Relaxed structures from a DFT study of the reaction O-H* + SiH2(NHtBu)2 → O-SiH2(NHtBu)* + tBuNH2 (first ligand exchange) on amorphous SiO2 with 4.1 OH per nm²

They can include metastable forms and reference structures, such as a clean host or a free molecule. Learned potentials proposed many of the starting structures, and made any amorphous part.

A slab (C4H23NO60Si30), relaxed in r2SCAN+rVV10 with the first 34 atoms held:
118
Lattice="12.0481 0 0 -0.1842 12.0409 0 0 0 30" pbc="T T F"
H 6.495 8.504 6
H 1.397 2.37 6.221
H 5.891 4.253 6.189
H 11.44 11.547 6.236
O 0.269 11.59 6.618
O 0.771 2.226 6.933
O 8.161 3.645 7.092
H 10.634 4.226 7.212
Si 6.606 3.958 7.436
Si 6.571 8.685 7.449
Si 0.771 0.764 7.654
O 7.192 10.182 7.744
H 2.94 4.14 7.884
Si 9.444 3.98 8.027
O 5.941 2.668 8.148
O 7.549 7.546 8.092
O 5.076 8.57 8.086
O 2.237 0.405 8.21
O 6.488 5.182 8.481
O 9.145 0.083 8.704
O 11.695 0.874 8.784
O 9.067 5.368 8.81
O 3.884 10.753 8.875
O 9.703 2.679 8.951
Si 7.654 6.183 8.968
Si 7.948 10.878 9
Si 3.326 0.06 9.346
Si 10.2 1.178 9.301
Si 4.285 9.267 9.312
O 8.806 9.659 9.647
O 2.968 8.441 9.835
O 6.863 11.426 10.101
O 5.329 9.28 10.562
O 2.308 11.819 10.685
Si 3.023 4.293 9.326
O 3.021 5.888 9.452
O 4.469 1.165 9.66
Si 5.367 2.513 9.669
O 4.389 3.747 9.99
O 1.815 3.574 10.138
O 7.324 6.416 10.537
Si 2.851 7.017 10.564
O 6.53 2.613 10.806
O 10.351 1.099 10.902
Si 9.192 9.472 11.217
O 1.4 6.771 11.25
O 11.728 3.286 11.528
O 10.674 10.002 11.514
Si 1.296 3.308 11.649
O 4.13 7.027 11.574
O 9 7.959 11.713
Si 7.105 11.493 11.706
O 9.035 3.187 11.766
Si 10.448 2.378 11.9
Si 4.962 8.397 11.91
O 7.968 0.861 12.045
Si 7.607 2.435 12.009
Si 7.66 7.075 11.97
Si 2.006 0.274 12.142
O 8.17 10.357 12.104
O 1.933 1.912 12.227
O 0.332 11.775 12.384
O 6.406 7.985 12.492
O 1.703 4.567 12.62
Si 1.178 6.119 12.725
O 5.86 11.329 12.725
O 3.973 9.258 12.848
Si 11.409 10.579 12.831
O 7.957 6.042 13.168
O 11.727 6.113 13.343
O 2.763 11.623 13.271
O 10.727 1.856 13.394
O 0.189 9.319 13.408
O 7.118 2.769 13.514
O 1.966 7.194 13.669
O 10.346 11.255 13.881
Si 3.369 10.271 13.957
Si 1.163 8.442 14.371
Si 5.951 11.281 14.378
Si 10.297 0.729 14.469
H 8.016 10.413 14.507
Si 8.282 6.426 14.73
O 8.758 1.012 14.841
O 9.744 7.151 14.76
O 6.231 0.733 14.947
Si 7.364 1.881 14.88
H 2.835 4.44 14.853
Si 11.228 6.533 14.859
O 2.279 9.49 14.876
O 7.131 10.267 14.86
O 4.569 10.683 14.938
H 0.977 2.824 15.095
H 7.048 8.283 15.152
O 7.148 7.35 15.388
O 0.186 7.699 15.432
H 3.286 2.06 15.587
O 8.414 5.06 15.608
O 11.253 0.895 15.75
O 11.154 5.243 15.825
H 11.841 4.502 15.874
C 2.659 4.708 15.896
H 9.334 4.903 15.896
H 1.969 5.554 15.935
N 0.806 3.107 16.059
H 7.548 3.714 16.08
O 7.225 2.794 16.179
H 3.61 5.035 16.32
C 3.116 2.369 16.623
C 2.112 3.52 16.679
Si 11.82 1.945 16.868
H 4.08 2.673 17.035
H 2.765 1.501 17.185
H 10.684 2.664 17.489
H 0.493 1.153 17.885
C 1.834 3.945 18.119
H 1.1 4.753 18.147
H 2.754 4.303 18.582
H 1.468 3.114 18.727

A slab (C4H23NO60Si30), relaxed in r2SCAN+rVV10 with the first 34 atoms held:
118
Lattice="12.0481 0 0 -0.1842 12.0409 0 0 0 30" pbc="T T F"
H 6.495 8.504 6
H 1.397 2.37 6.221
H 5.891 4.253 6.189
H 11.44 11.547 6.236
O 0.269 11.59 6.618
O 0.771 2.226 6.933
O 8.161 3.645 7.092
H 10.634 4.226 7.212
Si 6.606 3.958 7.436
Si 6.571 8.685 7.449
Si 0.771 0.764 7.654
O 7.192 10.182 7.744
H 2.94 4.14 7.884
Si 9.444 3.98 8.027
O 5.941 2.668 8.148
O 7.549 7.546 8.092
O 5.076 8.57 8.086
O 2.237 0.405 8.21
O 6.488 5.182 8.481
O 9.145 0.083 8.704
O 11.695 0.874 8.784
O 9.067 5.368 8.81
O 3.884 10.753 8.875
O 9.703 2.679 8.951
Si 7.654 6.183 8.968
Si 7.948 10.878 9
Si 3.326 0.06 9.346
Si 10.2 1.178 9.301
Si 4.285 9.267 9.312
O 8.806 9.659 9.647
O 2.968 8.441 9.835
O 6.863 11.426 10.101
O 5.329 9.28 10.562
O 2.308 11.819 10.685
Si 3.016 4.293 9.33
O 3.017 5.89 9.456
O 4.472 1.164 9.66
Si 5.367 2.514 9.671
O 4.385 3.746 9.989
O 1.808 3.594 10.159
O 7.314 6.421 10.533
Si 2.856 7.018 10.568
O 6.528 2.622 10.814
O 10.347 1.09 10.902
Si 9.199 9.471 11.214
O 1.413 6.783 11.273
O 10.688 9.983 11.498
O 11.727 3.269 11.55
O 4.138 7.028 11.575
Si 1.295 3.306 11.671
O 8.998 7.957 11.71
Si 7.108 11.488 11.706
O 9.042 3.178 11.777
Si 10.45 2.356 11.917
Si 4.959 8.403 11.911
O 7.961 0.86 12.043
Si 7.609 2.434 12.014
Si 7.649 7.087 11.959
Si 2.01 0.277 12.143
O 8.184 10.362 12.102
O 1.947 1.911 12.22
O 0.334 11.776 12.369
O 6.406 8.003 12.491
O 1.681 4.568 12.649
Si 1.174 6.119 12.737
O 5.867 11.315 12.729
O 3.963 9.255 12.849
Si 11.431 10.563 12.809
O 7.928 6.051 13.162
O 11.7 6.162 13.315
O 2.762 11.617 13.27
O 10.719 1.819 13.408
O 0.236 9.305 13.361
O 7.139 2.76 13.529
O 1.962 7.16 13.719
O 10.369 11.207 13.874
Si 3.369 10.273 13.959
Si 1.176 8.445 14.368
Si 5.956 11.274 14.381
Si 10.317 0.674 14.478
H 8.024 10.421 14.539
Si 8.235 6.469 14.714
O 9.702 7.19 14.726
O 8.766 0.947 14.827
Si 11.193 6.603 14.811
Si 7.398 1.849 14.878
O 2.288 9.486 14.888
O 7.132 10.255 14.866
O 4.575 10.675 14.938
O 6.242 0.725 14.952
H 7.027 8.338 15.146
O 7.116 7.4 15.377
O 0.149 7.744 15.423
O 8.36 5.117 15.618
O 11.272 0.745 15.777
H 9.286 4.886 15.796
O 11.175 5.289 15.767
H 7.533 3.705 16.062
O 7.334 2.758 16.19
H 11.282 1.549 16.304
H 1.454 4.751 16.692
Si 0.023 4.72 17.052
H 11.566 3.333 17.196
H 9.664 6.986 17.627
H 9.399 4.515 18.118
N 11.891 5.607 18.481
H 0.572 6.282 18.667
C 9.975 7.154 18.66
H 10.657 8.007 18.674
C 9.714 4.712 19.146
C 10.656 5.907 19.234
H 9.086 7.415 19.237
H 10.185 3.811 19.542
H 8.807 4.91 19.718
C 11.042 6.154 20.691
H 11.731 6.999 20.768
H 11.529 5.273 21.113
H 10.16 6.387 21.289
